Relaxed structures from a DFT study of Sb on Al's site in InAl7N8 (Cm)

They can include metastable forms and reference structures, such as a clean host or a free molecule. Learned potentials proposed many of the starting structures, and made any amorphous part.

A periodic cell (Al27In4N32Sb, charge +2), relaxed in r2SCAN:
64
Lattice="-5.0701 6.3149 5.4776 5.0701 6.3149 -5.4776 -5.1002 6.3149 -5.4806" pbc="T T T"
Al 0.019 10.978 -8.238
N -0.743 9.483 -7.436
Al -2.615 9.401 -7.287
Sb -2.534 12.631 -7.302
N -0.522 12.63 -7.291
N -2.978 6.316 -5.481
N -3.17 9.477 -5.455
In -0.004 9.476 -5.484
N 2.1 9.482 -5.478
N -3.169 15.785 -5.455
Al -0.044 6.316 -5.45
N 1.914 6.315 -5.443
Al -5.123 9.47 -5.449
N -3.037 12.63 -5.391
Al -5.123 15.789 -5.448
Al 2.551 7.909 -4.597
N -0.672 7.788 -4.479
Al -2.545 7.885 -4.54
N -5.756 7.995 -4.469
N -5.757 10.92 -4.454
Al -2.546 11.002 -4.473
N -0.678 11.165 -4.471
N -5.757 14.339 -4.455
Al -2.547 14.258 -4.473
N -5.755 17.265 -4.469
Al -5.052 7.968 -2.76
N -3.166 4.72 -2.72
Al -0.097 4.731 -2.734
N 1.864 4.694 -2.749
N -3.167 7.912 -2.721
Al -0.099 7.901 -2.734
N 1.863 7.938 -2.75
Al -5.109 11.036 -2.714
N -3.197 11.029 -2.7
Al -0.027 11.075 -2.719
Al -5.109 14.225 -2.714
N -3.197 14.231 -2.7
N -0.694 6.315 -1.96
N -5.813 9.463 -1.959
N -0.73 12.631 -1.963
Al -2.502 3.156 -1.821
N -0.586 3.152 -1.815
Al -2.598 6.316 -1.834
Al -7.686 9.544 -1.81
Al -2.502 9.475 -1.821
N -0.586 9.48 -1.814
Al -7.59 12.631 -1.832
N -5.671 12.63 -1.822
Al -2.612 12.63 -1.826
N -3.128 6.315 0.025
In -0.095 6.316 0.03
In -5.074 9.469 -0.007
N -2.97 9.463 0.001
Al -5.042 6.315 0.107
Al -2.518 11.037 0.881
Al -7.615 11.062 0.938
Al -2.532 4.724 0.961
N -5.749 7.781 1.007
Al -2.532 7.906 0.962
N -5.742 11.159 0.998
N -3.182 4.764 2.757
Al -5.098 7.871 2.759
N -3.183 7.868 2.757
In -5.048 6.316 5.453

A periodic cell (Al27In4N32Sb), relaxed in r2SCAN:
64
Lattice="-5.0701 6.3149 5.4776 5.0701 6.3149 -5.4776 -5.1002 6.3149 -5.4806" pbc="T T T"
In -0.034 12.63 -10.944
Al 0.095 11.011 -8.204
N -0.742 9.502 -7.443
Sb -2.472 12.63 -7.428
Al -2.641 9.441 -7.308
Al -2.641 15.821 -7.308
N -2.995 6.316 -5.476
Al -0.033 6.315 -5.452
N -3.168 9.487 -5.469
In 0.001 9.497 -5.488
N 2.11 9.494 -5.48
N -3.168 15.774 -5.469
N 1.921 6.316 -5.442
Al -5.115 9.461 -5.436
N -3.066 12.63 -5.425
Al -5.115 15.8 -5.436
Al -2.534 7.905 -4.565
N -0.677 7.792 -4.52
Al 2.524 7.922 -4.547
N -5.721 10.917 -4.451
Al -2.553 11.04 -4.504
N -0.667 11.181 -4.461
Al -2.553 14.22 -4.505
N -5.721 14.344 -4.451
N -5.76 8 -4.43
N -5.76 17.261 -4.43
N -3.084 4.622 -2.776
N 1.719 4.602 -2.794
N -3.084 8.009 -2.776
N 1.719 8.03 -2.794
Al -0.169 4.731 -2.739
Al -4.975 7.935 -2.726
Al -0.168 7.9 -2.739
Al -5.097 11.029 -2.713
N -3.188 11.05 -2.701
Al -0.015 11.076 -2.712
Al -5.097 14.231 -2.713
N -3.188 14.211 -2.702
N -0.816 6.315 -1.98
N -5.812 9.444 -1.965
N -0.717 12.63 -1.946
Al -2.485 3.126 -1.824
N -0.594 3.12 -1.792
N -4.911 6.315 -1.751
Al -2.818 6.315 -1.817
Al -2.485 9.505 -1.824
N -0.594 9.511 -1.793
Al -7.587 12.63 -1.823
N -5.667 12.63 -1.822
Al -2.601 12.631 -1.819
In -0.108 6.315 -0.029
In -5.069 9.448 -0.009
N -2.96 9.453 -0.003
Al -4.937 6.315 0.113
N -3.014 6.316 0.155
Al -7.604 11.041 0.913
Al -2.547 11.024 0.93
Al -2.489 4.72 0.992
N -5.737 7.764 1.017
Al -2.489 7.911 0.992
N -5.747 11.154 0.958
N -3.17 4.766 2.779
Al -5.084 7.87 2.766
N -3.17 7.865 2.779

A periodic cell (Al27In4N32Sb, charge -2), relaxed in r2SCAN:
64
Lattice="-5.0701 6.3149 5.4776 5.0701 6.3149 -5.4776 -5.1002 6.3149 -5.4806" pbc="T T T"
Al 0.006 11.027 -8.195
N -0.757 9.482 -7.436
Sb -2.864 12.629 -7.365
Al -2.644 9.427 -7.33
Al -2.644 15.832 -7.33
N -3.019 6.315 -5.475
Al -0.045 6.315 -5.451
In 5.047 6.315 -5.467
N -3.176 9.497 -5.472
In 0.009 9.477 -5.482
N 2.11 9.536 -5.51
N -3.176 15.762 -5.472
N 1.911 6.315 -5.442
Al -5.125 9.487 -5.437
Al -5.125 15.773 -5.437
N -3.016 12.63 -5.048
Al -2.566 7.904 -4.556
Al 2.525 7.957 -4.573
N -0.711 7.782 -4.525
N -5.77 8.009 -4.458
N -5.738 10.945 -4.46
N -5.738 14.314 -4.46
N -5.77 17.251 -4.458
Al -2.536 11.025 -4.426
N -0.648 11.143 -4.435
Al -2.536 14.234 -4.426
N 1.695 4.396 -2.953
N 1.695 8.233 -2.952
N -3.172 4.61 -2.801
N -3.172 8.02 -2.801
Al -0.147 4.765 -2.733
Al -5.064 7.918 -2.717
Al -0.147 7.865 -2.733
Al -5.1 11.03 -2.724
Al -0.004 11.058 -2.698
Al -5.1 14.229 -2.724
N -3.2 11.01 -2.634
N -3.2 14.25 -2.635
N -1.019 6.315 -2.021
N -5.827 9.463 -1.959
N -0.728 12.63 -1.953
N -0.611 3.137 -1.786
Al -2.504 3.172 -1.825
N -4.959 6.315 -1.762
Al -2.927 6.315 -1.828
Al -2.504 9.458 -1.825
N -0.611 9.492 -1.786
Al -7.588 12.63 -1.812
N -5.67 12.63 -1.819
Al -2.619 12.63 -1.825
In -0.02 6.314 -0.114
N -2.96 9.408 -0.033
In -5.062 9.467 -0.004
Al -5.026 6.315 0.1
N -3.097 6.315 0.16
Al -7.636 11.04 0.921
Al -2.545 10.987 0.905
Al -2.507 4.75 0.984
N -5.718 7.801 1.043
Al -2.507 7.88 0.984
N -5.782 11.163 0.952
N -3.167 4.799 2.794
N -3.167 7.831 2.794
Al -5.074 7.886 2.779

A periodic cell (Al27In4N32Sb, charge -4), relaxed in r2SCAN:
64
Lattice="-5.0701 6.3149 5.4776 5.0701 6.3149 -5.4776 -5.1002 6.3149 -5.4806" pbc="T T T"
Al -0.103 11.062 -8.146
N -0.709 9.41 -7.439
Sb -2.778 12.064 -7.443
Al -2.629 9.451 -7.314
Al -2.648 15.829 -7.306
N -3.04 6.308 -5.457
In 5.022 6.333 -5.454
In 0.01 9.491 -5.477
N 2.107 9.524 -5.481
Al -0.042 6.323 -5.441
N -3.21 9.412 -5.424
Al -5.138 9.482 -5.42
N -3.18 15.812 -5.442
N -3.021 12.739 -5.112
Al -2.554 11.069 -4.569
N -0.717 7.791 -4.527
Al -2.573 7.882 -4.546
Al 2.484 7.92 -4.468
N -5.731 14.304 -4.471
N -5.759 17.238 -4.472
N -5.8 8.015 -4.425
N -5.743 10.955 -4.448
N -0.656 11.174 -4.442
Al -2.519 14.294 -4.44
N 1.55 3.987 -3.253
N 1.654 8.337 -2.916
N -3.187 8.008 -2.808
N -3.217 4.657 -2.747
Al -0.078 4.786 -2.702
Al -0.104 7.916 -2.747
Al -5.08 7.952 -2.693
Al -5.089 11.031 -2.719
N -3.188 11.039 -2.71
Al 0.01 11.078 -2.705
Al -5.075 14.205 -2.739
N -3.181 14.27 -2.644
N -0.979 6.389 -1.999
N -0.715 12.657 -1.957
N -5.811 9.494 -1.91
Al -2.493 9.476 -1.908
Al -2.606 12.644 -1.857
Al -2.52 3.193 -1.799
Al -2.917 6.352 -1.8
N -0.618 9.538 -1.8
Al -7.572 12.618 -1.782
N -5.652 12.619 -1.81
N -0.639 3.151 -1.749
N -5.012 6.382 -1.724
In 0.034 6.299 -0.142
N -2.909 9.372 -0.147
Al -0.03 9.457 0.031
N -3.167 12.625 -0.004
Al -5.033 6.356 0.121
In -4.994 9.537 0.07
N -3.101 6.318 0.172
Al -2.538 10.969 0.86
Al -2.514 4.745 1.01
Al -2.505 7.907 0.999
Al -7.665 11.064 0.968
N -5.825 11.215 0.987
N -5.699 7.848 1.064
N -3.156 4.822 2.815
N -3.136 7.778 2.829
Al -5.031 7.94 2.797

A periodic cell (Al27In4N32Sb, charge -3, atomic moments summing to 0.5 μB), relaxed in r2SCAN:
64
Lattice="-5.0701 6.3149 5.4776 5.0701 6.3149 -5.4776 -5.1002 6.3149 -5.4806" pbc="T T T"
Al -0.078 11.074 -8.164
Sb -2.848 12.169 -7.459
N -0.739 9.452 -7.444
Al -2.639 9.418 -7.346
Al -2.635 15.814 -7.287
N -3.031 6.32 -5.466
N 1.906 6.302 -5.462
In 5.033 6.335 -5.459
N -3.187 9.472 -5.464
In -0.004 9.506 -5.489
N 2.094 9.513 -5.46
Al -0.042 6.324 -5.445
Al -5.133 9.487 -5.427
Al -5.123 15.774 -5.447
N -3.178 15.807 -5.437
N -3.018 12.719 -5.115
Al -2.559 7.903 -4.563
N -0.697 7.802 -4.522
Al 2.5 7.916 -4.493
Al -2.549 11.076 -4.508
N -5.732 14.309 -4.468
N -5.756 17.246 -4.474
N -5.788 8.02 -4.433
N -5.741 10.952 -4.449
N -0.658 11.179 -4.44
Al -2.527 14.286 -4.431
N 1.58 4.052 -3.199
N -3.176 8.023 -2.825
N 1.725 8.187 -2.842
N -3.212 4.652 -2.749
Al -0.1 4.782 -2.709
Al -0.113 7.889 -2.737
Al -5.065 7.962 -2.703
Al -5.092 11.036 -2.717
N -3.189 11.042 -2.689
Al 0.003 11.083 -2.703
Al -5.089 14.223 -2.733
N -3.193 14.268 -2.635
N -0.994 6.375 -1.997
N -0.721 12.653 -1.952
N -5.811 9.494 -1.918
Al -2.487 9.473 -1.896
Al -2.524 3.189 -1.791
N -0.639 3.153 -1.754
Al -2.922 6.352 -1.812
N -0.599 9.519 -1.81
Al -7.58 12.605 -1.795
N -5.66 12.628 -1.814
Al -2.61 12.648 -1.838
N -5.006 6.387 -1.734
In 0.012 6.304 -0.126
N -2.919 9.37 -0.131
Al -5.035 6.359 0.116
In -5.008 9.524 0.054
N -3.103 6.309 0.162
Al -2.53 10.952 0.853
Al -2.512 4.743 1.004
Al -2.504 7.891 0.985
Al -7.659 11.069 0.965
N -5.815 11.208 0.98
N -5.708 7.845 1.062
N -3.161 4.782 2.808
N -3.148 7.776 2.81
Al -5.05 7.925 2.794

A periodic cell (Al27In4N32Sb, charge -1, atomic moments summing to 0.6 μB), relaxed in r2SCAN:
64
Lattice="-5.0701 6.3149 5.4776 5.0701 6.3149 -5.4776 -5.1002 6.3149 -5.4806" pbc="T T T"
Al 0.091 11.01 -8.217
Sb -2.399 12.635 -7.611
N -0.742 9.506 -7.441
Al -2.642 9.449 -7.304
Al -2.644 15.813 -7.305
N -3.002 6.316 -5.473
Al -0.034 6.315 -5.459
N 1.904 6.316 -5.473
In 5.057 6.316 -5.465
N -3.163 9.49 -5.462
In 0.011 9.491 -5.485
N 2.117 9.486 -5.468
N -3.162 15.77 -5.462
Al -5.106 9.483 -5.443
Al -5.105 15.778 -5.443
N -3.106 12.63 -5.22
Al -2.543 7.907 -4.562
N -0.689 7.787 -4.524
Al 2.547 7.89 -4.528
N -5.727 8.023 -4.459
N -5.738 10.922 -4.45
Al -2.558 11.051 -4.479
Al -2.557 14.208 -4.479
N -5.737 14.339 -4.451
N -5.727 17.239 -4.459
N -0.661 11.168 -4.45
N 1.699 4.544 -2.826
N -3.084 4.627 -2.769
N -3.085 8.005 -2.768
N 1.695 8.093 -2.832
Al -0.164 4.73 -2.741
Al -4.979 7.936 -2.739
Al -0.167 7.903 -2.743
Al -5.101 11.027 -2.717
N -3.196 11.026 -2.669
Al -0.014 11.072 -2.705
Al -5.1 14.234 -2.718
N -3.195 14.236 -2.669
N -0.813 6.316 -1.976
N -5.813 9.439 -1.963
N -0.725 12.632 -1.951
Al -2.489 3.133 -1.805
N -0.6 3.125 -1.791
N -4.916 6.315 -1.762
Al -2.818 6.316 -1.807
Al -2.489 9.499 -1.804
N -0.601 9.507 -1.79
Al -7.591 12.631 -1.818
N -5.675 12.631 -1.825
Al -2.616 12.631 -1.831
In -0.054 6.315 -0.031
In -5.058 9.455 -0.006
N -2.952 9.461 0.012
Al -4.978 6.315 0.106
N -3.043 6.316 0.157
Al -7.612 11.039 0.915
Al -2.497 4.722 0.994
N -5.73 7.778 1.027
Al -2.496 7.91 0.994
Al -2.523 11.059 0.951
N -5.758 11.159 0.955
N -3.171 4.772 2.79
Al -5.083 7.876 2.771
N -3.171 7.86 2.79

A periodic cell (Al27In4N32Sb, charge +1, atomic moments summing to 0.7 μB), relaxed in r2SCAN:
64
Lattice="-5.0701 6.3149 5.4776 5.0701 6.3149 -5.4776 -5.1002 6.3149 -5.4806" pbc="T T T"
Al 0.049 10.991 -8.216
N -0.734 9.484 -7.438
Sb -2.465 12.63 -7.406
Al -2.619 9.4 -7.297
N -0.329 12.63 -7.24
N -2.985 6.315 -5.478
N -3.163 9.474 -5.456
In 0.004 9.481 -5.482
N 2.113 9.495 -5.486
N -3.163 15.787 -5.456
Al -0.031 6.316 -5.443
N 1.924 6.316 -5.44
Al -5.115 9.467 -5.44
N -3.009 12.63 -5.419
Al -5.115 15.794 -5.44
Al 2.543 7.924 -4.571
N -0.679 7.787 -4.492
Al -2.543 7.888 -4.544
N -5.737 10.925 -4.455
Al -2.538 11.021 -4.494
N -0.664 11.168 -4.459
Al -2.538 14.24 -4.494
N -5.737 14.336 -4.455
N -5.751 8 -4.448
N -5.751 17.26 -4.447
N 1.794 4.574 -2.792
N 1.794 8.058 -2.792
N -3.132 4.706 -2.727
Al -0.106 4.713 -2.739
N -3.132 7.925 -2.727
Al -0.106 7.918 -2.739
Al -5.022 7.954 -2.738
Al -5.1 11.036 -2.713
N -3.189 11.035 -2.706
Al -0.016 11.075 -2.711
Al -5.1 14.224 -2.713
N -3.189 14.226 -2.706
N -0.697 6.316 -1.974
N -5.805 9.462 -1.961
N -0.724 12.63 -1.956
Al -2.496 3.146 -1.824
N -0.594 3.134 -1.799
Al -2.605 6.316 -1.824
Al -7.689 9.546 -1.819
Al -2.496 9.485 -1.824
N -0.593 9.497 -1.799
Al -7.579 12.63 -1.825
N -5.659 12.63 -1.813
Al -2.606 12.63 -1.824
In -0.049 6.315 0.007
In -5.065 9.465 -0.005
N -2.957 9.451 -0.008
In -10.163 12.629 -0.008
Al -5.001 6.316 0.118
N -3.078 6.316 0.052
Al -2.527 11.022 0.907
Al -7.613 11.057 0.933
Al -2.51 4.728 0.971
N -5.734 7.778 1.018
Al -2.51 7.903 0.971
N -5.749 11.159 0.985
N -3.172 4.782 2.765
N -3.171 7.849 2.765
Al -5.086 7.871 2.766

A periodic cell (Al27In4N32Sb, charge +2), relaxed in r2SCAN:
64
Lattice="-5.0701 6.3149 5.4776 5.0701 6.3149 -5.4776 -5.1002 6.3149 -5.4806" pbc="T T T"
Al -0.039 11.035 -8.199
Al -2.616 9.487 -7.377
N -0.74 9.467 -7.436
Al -2.518 12.624 -7.298
N -0.601 12.62 -7.283
Al -2.624 15.794 -7.297
N 1.946 6.319 -5.451
N -3.209 9.546 -5.493
In 0.067 9.524 -5.526
N 2.158 9.466 -5.47
In -5.093 12.637 -5.485
N -2.984 12.64 -5.476
N -3.177 15.782 -5.453
Al -0.044 12.633 -5.43
Al -5.121 15.774 -5.429
N -0.581 7.795 -4.475
Sb -2.575 7.898 -4.516
Al 2.56 7.893 -4.514
N -5.705 7.997 -4.467
N -5.757 10.955 -4.46
Al -2.537 11.122 -4.499
N -0.671 11.145 -4.468
Al -2.554 14.209 -4.524
N -5.768 14.313 -4.464
N -5.765 17.235 -4.454
N -3.192 4.719 -2.708
Al -0.028 4.764 -2.729
N 1.883 4.765 -2.712
Al -5.184 7.906 -2.687
Al 0.026 7.883 -2.67
N 1.919 7.877 -2.714
Al -5.106 11.032 -2.722
N -3.189 11.028 -2.712
Al -0.016 11.065 -2.729
Al -5.106 14.224 -2.731
N -3.197 14.228 -2.719
N -3.223 7.913 -2.613
N -0.731 6.33 -1.971
N -5.814 9.484 -1.955
N -0.73 12.628 -1.994
Al -7.577 12.618 -1.89
Al -2.499 3.144 -1.842
N -0.585 3.164 -1.832
Al -2.6 6.258 -1.764
Al -2.484 9.533 -1.763
N -0.581 9.473 -1.811
N -5.668 12.631 -1.808
Al -2.613 12.642 -1.843
Al -0.118 3.181 0.016
N -3.164 6.308 0.048
In -5.089 9.473 0.003
N -2.979 9.474 0.03
N -8.108 12.556 -0.036
Al -5.047 12.588 0.004
In -0.091 12.589 -0.033
Al -2.529 4.738 0.97
N -5.749 7.784 1.012
Al -2.539 7.892 0.959
Al -7.62 10.989 0.975
Al -2.54 11.046 0.97
N -5.754 11.185 1.005
Al -5.092 7.88 2.746
N -3.179 4.749 2.767
N -3.176 7.874 2.775

A periodic cell (Al27In4N32Sb), relaxed in r2SCAN:
64
Lattice="-5.0701 6.3149 5.4776 5.0701 6.3149 -5.4776 -5.1002 6.3149 -5.4806" pbc="T T T"
Al -0.031 11.023 -8.191
N -0.768 9.464 -7.425
Al -2.669 9.498 -7.345
Al -2.496 12.61 -7.262
N -0.6 12.589 -7.268
Al -2.588 15.809 -7.257
In 4.953 6.339 -5.476
In 0.064 9.495 -5.511
N 2.192 9.538 -5.515
N -3.378 9.607 -5.55
N -2.992 12.637 -5.448
Al -0.044 12.62 -5.43
Al -5.103 15.777 -5.436
N -3.163 15.803 -5.423
N 0.273 7.741 -4.487
Al 2.289 7.86 -4.514
N -5.875 8.008 -4.455
Sb -2.489 8.011 -4.494
Al -2.579 11.071 -4.535
N -0.692 11.133 -4.473
Al -2.554 14.214 -4.522
N -5.746 14.311 -4.462
N -5.714 17.23 -4.452
N -5.775 10.984 -4.445
Al -0.031 4.785 -2.751
N -3.191 4.729 -2.715
N 1.889 4.78 -2.738
Al -5.252 7.908 -2.707
Al 0.133 7.875 -2.676
Al -5.097 11.039 -2.725
N -3.182 11.002 -2.736
Al -0.014 11.045 -2.729
Al -5.107 14.219 -2.714
N -3.191 14.216 -2.713
N -3.343 7.902 -2.575
N 2.025 7.878 -2.548
N -0.748 6.352 -1.986
N -0.682 12.624 -2.003
Al -2.499 3.161 -1.855
N -0.6 3.17 -1.877
N -5.794 9.513 -1.931
Al -2.557 12.6 -1.881
Al -2.64 6.297 -1.781
Al -2.508 9.477 -1.783
N -0.581 9.451 -1.817
Al -7.588 12.625 -1.844
N -5.662 12.63 -1.802
N -2.99 12.475 -0.071
Al -0.215 3.173 0.021
In 0.004 6.315 -0.023
N -2.956 9.44 0.035
In -5.062 9.474 0.011
N -8.134 12.604 -0.014
Al -4.911 12.561 -0.018
N -3.168 6.313 0.057
Al -2.534 4.748 0.971
N -5.746 7.782 1.002
Al -2.522 7.877 0.966
Al -7.623 11.049 0.964
Al -2.48 11.005 0.952
N -5.745 11.2 0.98
Al -5.083 7.88 2.738
N -3.177 4.743 2.778
N -3.17 7.876 2.767

A periodic cell (Al27In4N32Sb, charge -2), relaxed in r2SCAN:
64
Lattice="-5.0701 6.3149 5.4776 5.0701 6.3149 -5.4776 -5.1002 6.3149 -5.4806" pbc="T T T"
Al -0.007 11.069 -8.227
N -0.703 9.508 -7.534
Al -2.609 9.463 -7.298
N -0.648 12.562 -7.265
Al -2.519 12.599 -7.248
Al -2.624 15.814 -7.24
In 0.032 9.468 -5.574
N -3.439 9.747 -5.601
In 4.983 6.382 -5.474
N 2.172 9.521 -5.511
N -2.996 12.65 -5.424
Al -0.03 12.613 -5.449
Al -5.12 15.79 -5.433
N -3.178 15.788 -5.402
Sb -2.268 8.013 -4.888
N 0.284 7.719 -4.466
Al 2.285 7.862 -4.488
Al -2.594 11.059 -4.527
N -0.697 11.115 -4.482
Al -2.546 14.218 -4.523
N -5.747 14.303 -4.48
N -5.705 17.268 -4.476
N -5.874 8.023 -4.421
N -5.805 10.981 -4.432
Al -0.02 4.771 -2.751
N -3.173 4.748 -2.711
N 1.893 4.773 -2.732
Al 0.079 7.868 -2.676
Al -5.098 11.024 -2.73
N -3.184 11.002 -2.722
Al -0.023 11.042 -2.733
Al -5.094 14.224 -2.74
N -3.179 14.217 -2.714
Al -5.218 7.919 -2.649
N 1.995 7.877 -2.521
N -3.479 7.917 -2.177
N -0.75 6.329 -1.97
N -0.688 12.629 -2.008
N -0.618 3.159 -1.877
N -5.855 9.543 -1.925
Al -2.558 12.595 -1.876
Al -2.507 3.171 -1.849
Al -2.658 6.349 -1.765
Al -2.529 9.424 -1.789
N -0.584 9.456 -1.808
Al -7.567 12.643 -1.841
N -5.628 12.622 -1.837
N -8.159 12.477 -0.08
N -2.987 12.492 -0.066
Al -0.198 3.185 0.036
In 0.003 6.292 -0.016
In -5.005 9.445 -0.035
Al -4.911 12.555 -0.028
N -3.163 6.268 0.112
N -2.912 9.486 0.088
Al -2.555 4.723 0.993
N -5.739 7.78 0.989
Al -2.528 7.876 0.955
Al -7.614 11.041 0.966
Al -2.466 11.033 0.979
N -5.729 11.175 0.969
Al -5.082 7.883 2.728
N -3.179 7.877 2.749
N -3.196 4.738 2.781

A periodic cell (Al27In4N32Sb, charge -4), relaxed in r2SCAN:
64
Lattice="-5.0701 6.3149 5.4776 5.0701 6.3149 -5.4776 -5.1002 6.3149 -5.4806" pbc="T T T"
Al -0.009 11.057 -8.236
N -0.71 9.497 -7.545
Al -2.635 9.5 -7.352
Al -2.524 12.599 -7.25
N -0.644 12.556 -7.265
Al -2.626 15.815 -7.231
N -3.502 10.244 -5.817
In -5.02 6.466 -5.454
In -0.173 9.393 -5.502
N 2.026 9.498 -5.515
In -5.03 12.523 -5.483
N -2.947 12.768 -5.42
Al -5.107 15.79 -5.444
N -3.173 15.753 -5.396
Sb -2.743 8.217 -4.993
Al 2.205 7.849 -4.49
Al -2.556 11.152 -4.545
N -0.673 11.168 -4.474
N -5.723 14.277 -4.512
Al -2.512 14.258 -4.499
N -5.673 17.3 -4.51
N 0.189 7.668 -4.439
N -6.017 8.007 -4.39
N -5.836 10.923 -4.429
N 1.921 4.815 -2.838
Al -5.093 14.223 -2.759
N -3.17 4.722 -2.71
Al 0.017 4.738 -2.726
Al 0.066 7.845 -2.662
Al -5.219 7.908 -2.675
Al -5.116 11.025 -2.736
N -3.194 11.029 -2.74
Al -0.014 11.051 -2.731
N -3.178 14.219 -2.712
N 1.953 7.88 -2.51
N -3.464 7.884 -2.156
N -0.682 12.623 -1.978
N -0.641 3.128 -1.866
N -0.737 6.296 -1.949
Al -2.516 9.419 -1.861
N -5.842 9.532 -1.91
Al -7.574 12.633 -1.863
N -5.639 12.634 -1.855
Al -2.556 12.605 -1.862
Al -2.536 3.155 -1.808
Al -2.642 6.314 -1.768
N -0.58 9.454 -1.828
N -8.019 12.26 -0.151
N -3.06 12.5 -0.096
Al -0.099 3.125 0.036
Al -5.074 6.305 0.022
In -4.943 9.427 -0.039
N -2.85 9.498 0.032
Al -4.996 12.53 -0.005
N -3.142 6.242 0.092
Al -2.498 7.866 0.896
Al -2.434 11.073 0.908
Al -2.585 4.669 0.965
N -5.707 7.787 0.997
Al -7.566 10.974 0.974
N -5.69 11.097 1.007
N -3.2 4.713 2.745
Al -5.066 7.87 2.743
N -3.172 7.873 2.654

A periodic cell (Al27In4N32Sb, charge -3, atomic moments summing to 0.5 μB), relaxed in r2SCAN:
64
Lattice="-5.0701 6.3149 5.4776 5.0701 6.3149 -5.4776 -5.1002 6.3149 -5.4806" pbc="T T T"
Al -0.011 11.047 -8.219
N -0.731 9.486 -7.506
Al -2.635 9.544 -7.382
Al -2.511 12.62 -7.26
N -0.621 12.576 -7.269
Al -2.613 15.811 -7.244
N -3.452 10.137 -5.794
In -0.163 9.391 -5.48
N 2.031 9.512 -5.526
In -5.047 12.557 -5.479
In -5.049 6.444 -5.449
Al -0.013 12.614 -5.447
N -2.959 12.745 -5.433
Al -5.1 15.789 -5.44
N -3.169 15.752 -5.408
Sb -2.812 8.171 -4.893
Al -2.55 11.152 -4.553
Al 2.197 7.855 -4.502
N -0.674 11.163 -4.47
Al -2.517 14.247 -4.506
N -5.73 14.291 -4.491
N -5.686 17.284 -4.491
N 0.195 7.67 -4.437
N -6.033 8.014 -4.411
N -5.823 10.936 -4.44
N 1.915 4.825 -2.826
N -3.173 4.725 -2.717
Al 0.004 4.751 -2.733
Al -5.213 7.912 -2.707
Al 0.074 7.85 -2.657
Al -5.101 11.023 -2.742
N -3.181 11.019 -2.75
Al -0.01 11.05 -2.727
Al -5.091 14.22 -2.743
N -3.178 14.218 -2.717
N 1.961 7.885 -2.519
N -3.389 7.891 -2.299
N -0.678 12.623 -1.977
N -0.632 3.137 -1.862
N -0.733 6.302 -1.947
N -5.818 9.522 -1.919
Al -7.565 12.592 -1.884
N -5.638 12.626 -1.853
Al -2.555 12.605 -1.867
Al -2.534 3.156 -1.819
Al -2.628 6.308 -1.775
Al -2.505 9.439 -1.829
N -0.579 9.458 -1.818
N -8.025 12.278 -0.168
N -3.058 12.49 -0.1
Al -0.115 3.134 0.034
In -4.981 9.443 -0.021
N -2.887 9.476 0.04
Al -4.991 12.534 -0.008
N -3.149 6.276 0.082
Al -2.579 4.683 0.949
Al -2.502 7.872 0.933
Al -2.449 11.065 0.907
N -5.708 7.781 1.001
Al -7.577 10.977 0.962
N -5.705 11.113 1.005
N -3.193 4.709 2.731
Al -5.074 7.873 2.749
N -3.164 7.882 2.724

A periodic cell (Al27In4N32Sb, charge -1, atomic moments summing to 0.5 μB), relaxed in r2SCAN:
64
Lattice="-5.0701 6.3149 5.4776 5.0701 6.3149 -5.4776 -5.1002 6.3149 -5.4806" pbc="T T T"
Al -0.027 11.037 -8.202
N -0.746 9.482 -7.457
Al -2.652 9.485 -7.319
Al -2.504 12.605 -7.258
N -0.615 12.583 -7.268
Al -2.594 15.809 -7.246
N -3.427 9.703 -5.577
In 4.965 6.348 -5.467
In 0.052 9.484 -5.526
N 2.183 9.535 -5.507
N -2.987 12.642 -5.436
Al -0.041 12.621 -5.437
Al -5.104 15.781 -5.429
N -3.163 15.79 -5.409
Sb -2.37 8.09 -4.648
N 0.289 7.734 -4.474
Al 2.287 7.856 -4.499
Al -2.578 11.063 -4.523
N -0.681 11.136 -4.474
Al -2.548 14.213 -4.517
N -5.746 14.305 -4.463
N -5.722 17.234 -4.455
N -5.888 8.013 -4.45
N -5.797 10.99 -4.435
N -3.189 4.72 -2.706
Al -0.025 4.778 -2.75
N 1.892 4.77 -2.744
Al -5.229 7.904 -2.706
Al 0.113 7.882 -2.674
Al -5.101 11.037 -2.724
N -3.19 11.009 -2.729
Al -0.01 11.049 -2.723
Al -5.109 14.218 -2.715
N -3.191 14.212 -2.709
N -3.361 7.867 -2.553
N 2.016 7.879 -2.532
N -0.743 6.343 -1.978
N -0.687 12.627 -1.999
N -0.614 3.166 -1.878
N -5.802 9.511 -1.931
Al -2.561 12.593 -1.873
Al -2.507 3.158 -1.847
Al -2.644 6.306 -1.793
Al -2.505 9.434 -1.844
N -0.565 9.461 -1.8
Al -7.586 12.642 -1.8
N -5.655 12.626 -1.805
N -2.996 12.475 -0.068
Al -0.223 3.185 0.027
In 0.01 6.304 -0.017
N -2.941 9.437 0.012
In -5.044 9.47 0
N -8.164 12.545 0.004
Al -4.922 12.564 -0.016
N -3.169 6.307 0.061
Al -2.482 10.999 0.945
Al -2.549 4.749 0.983
N -5.74 7.784 1.001
Al -2.524 7.876 0.96
Al -7.627 11.042 0.974
N -5.743 11.189 0.981
Al -5.084 7.88 2.74
N -3.176 4.751 2.792
N -3.175 7.876 2.764
